Relaxed surfaces of OsRe2I9 (P21/m)

Miller indices refer to the conventional cell with roughly a = 9.3 Å, b = 11.3 Å, c = 8.8 Å, beta = 109.5°. A slab's termination, or an adsorbate's site, needn't be the most stable one. Unless it was free, the lattice is the bulk crystal's, which may come from another functional.

A (010) slab (36 I, 4 Os and 8 Re atoms), relaxed in HSE06+D4 with the first 24 atoms held:
48
Lattice="9.3073 0 0 -3.3541 16.5359 0 0 0 25.5527" pbc="T T F"
I 5.517 6.607 5.878
I -0.814 14.874 5.878
I 9.096 0.773 6.625
I 2.765 9.042 6.626
I 2.704 4.338 6.866
I 5.68 12.606 6.866
Re 3.389 6.714 7.629
Re -2.942 14.982 7.629
I 3.834 0.744 8.37
I 6.811 9.012 8.37
I 6.528 4.266 8.577
Os 5.651 6.693 8.579
I 0.197 12.533 8.576
Os -0.68 14.96 8.579
I 1.077 6.814 9.105
I 4.053 15.082 9.106
Re 3.633 6.75 10.066
Re -2.698 15.018 10.067
I 0.512 1.232 10.365
I 3.489 9.5 10.365
I 3.356 4.194 10.708
I 6.332 12.462 10.709
I 6.093 6.814 11.244
I -0.238 15.082 11.244
I 6.2 1.421 11.714
I -0.131 9.688 11.714
I -0.41 4.039 12.283
I 2.566 12.307 12.283
I 2.459 7.034 12.635
I 5.436 15.302 12.635
Re 8.617 1.497 12.923
Re 2.286 9.764 12.924
I 1.829 1.455 13.925
I 4.806 9.723 13.926
Os 6.581 1.54 14.364
I 5.691 3.944 14.354
Os 0.25 9.808 14.364
I -0.641 12.211 14.354
I -0.897 7.498 14.546
I 2.08 15.766 14.546
Re 8.818 1.537 15.352
Re 2.487 9.805 15.352
I 0.157 3.91 16.113
I 3.133 12.178 16.113
I 3.099 7.483 16.343
I 6.076 15.751 16.343
I 6.67 1.622 17.044
I 0.339 9.89 17.044

A (010) slab with CO added as an adsorbate (1 C, 36 I, 1 O, 4 Os and 8 Re atoms), relaxed in HSE06+D4 with the first 24 atoms held:
50
Lattice="9.3073 0 0 -3.3541 16.5359 0 0 0 25.5527" pbc="T T F"
I 5.517 6.607 5.878
I -0.814 14.874 5.878
I 9.096 0.773 6.625
I 2.765 9.042 6.626
I 2.704 4.338 6.866
I 5.68 12.606 6.866
Re 3.389 6.714 7.629
Re -2.942 14.982 7.629
I 3.834 0.744 8.37
I 6.811 9.012 8.37
I 6.528 4.266 8.577
Os 5.651 6.693 8.579
I 0.197 12.533 8.576
Os -0.68 14.96 8.579
I 1.077 6.814 9.105
I 4.053 15.082 9.106
Re 3.633 6.75 10.066
Re -2.698 15.018 10.067
I 0.512 1.232 10.365
I 3.489 9.5 10.365
I 3.356 4.194 10.708
I 6.332 12.462 10.709
I 6.093 6.814 11.244
I -0.238 15.082 11.244
I 6.199 1.443 11.706
I -0.122 9.677 11.741
I -0.399 4.047 12.275
I 2.572 12.277 12.266
I 2.463 7.038 12.623
I 5.424 15.309 12.635
Re 8.612 1.507 12.92
Re 2.296 9.755 12.962
I 1.822 1.453 13.928
I 4.829 9.703 13.912
I 5.706 3.983 14.341
Os 6.573 1.572 14.356
Os 0.286 9.816 14.376
I -0.639 12.203 14.37
I 2.045 15.812 14.537
I -0.879 7.522 14.608
Re 8.809 1.553 15.348
Re 2.582 9.816 15.433
I 3.032 12.403 15.892
I 0.159 3.924 16.103
I 2.88 7.224 16.148
I 6.047 15.766 16.348
I 6.658 1.657 17.036
C 3.974 9.83 16.977
I 0.424 9.931 17.063
O 4.731 9.842 17.812
